Relaxed crystal structures

Lu2S3 (Ia-3), relaxed in r2SCAN:
{"group": "Ia-3", "cell": {"a": 12.413}, "sites": [["Lu", "8a", 0, 0, 0], ["Lu", "24d", 0.2985, 0, 0.25], ["S", "48e", 0.0888, 0.1435, 0.6337]]}

Y3ScS6 (Ia-3), relaxed in r2SCAN:
{"group": "Ia-3", "cell": {"a": 12.516}, "sites": [["Sc", "8a", 0, 0, 0], ["Y", "24d", 0.2994, 0, 0.25], ["S", "48e", 0.084, 0.1392, 0.6307]]}

Y3InS6 (Ia-3), relaxed in r2SCAN:
{"group": "Ia-3", "cell": {"a": 12.604}, "sites": [["In", "8a", 0, 0, 0], ["Y", "24d", 0.2973, 0, 0.25], ["S", "48e", 0.0867, 0.1401, 0.6314]]}

Ho3ScS6 (Ia-3), relaxed in r2SCAN:
{"group": "Ia-3", "cell": {"a": 12.446}, "sites": [["Sc", "8a", 0, 0, 0], ["Ho", "24d", 0.2996, 0, 0.25], ["S", "48e", 0.0845, 0.14, 0.631]]}

Tb3ScS6 (Ia-3), relaxed in r2SCAN:
{"group": "Ia-3", "cell": {"a": 12.547}, "sites": [["Sc", "8a", 0, 0, 0], ["Tb", "24d", 0.2995, 0, 0.25], ["S", "48e", 0.0838, 0.1392, 0.6303]]}

Dy3ScS6 (Ia-3), relaxed in r2SCAN:
{"group": "Ia-3", "cell": {"a": 12.495}, "sites": [["Sc", "8a", 0, 0, 0], ["Dy", "24d", 0.2996, 0, 0.25], ["S", "48e", 0.0842, 0.1396, 0.6306]]}

Lu2Se3 (Ia-3), relaxed in r2SCAN:
{"group": "Ia-3", "cell": {"a": 12.976}, "sites": [["Lu", "8a", 0, 0, 0], ["Lu", "24d", 0.3011, 0, 0.25], ["Se", "48e", 0.0872, 0.1443, 0.6341]]}

Y2Se3 (Ia-3), relaxed in r2SCAN:
{"group": "Ia-3", "cell": {"a": 13.252}, "sites": [["Y", "8a", 0, 0, 0], ["Y", "24d", 0.3003, 0, 0.25], ["Se", "48e", 0.0879, 0.1441, 0.6337]]}

Lu3BiS6 (Ia-3), relaxed in r2SCAN:
{"group": "Ia-3", "cell": {"a": 12.584}, "sites": [["Bi", "8a", 0, 0, 0], ["Lu", "24d", 0.2954, 0, 0.25], ["S", "48e", 0.0949, 0.1467, 0.6355]]}

Lu3AlS6 (Ia-3), relaxed in r2SCAN:
{"group": "Ia-3", "cell": {"a": 12.133}, "sites": [["Al", "8a", 0, 0, 0], ["Lu", "24d", 0.2993, 0, 0.25], ["S", "48e", 0.0802, 0.1357, 0.6289]]}

Ho3BiS6 (Ia-3), relaxed in r2SCAN:
{"group": "Ia-3", "cell": {"a": 12.729}, "sites": [["Bi", "8a", 0, 0, 0], ["Ho", "24d", 0.2956, 0, 0.25], ["S", "48e", 0.0939, 0.1454, 0.6345]]}
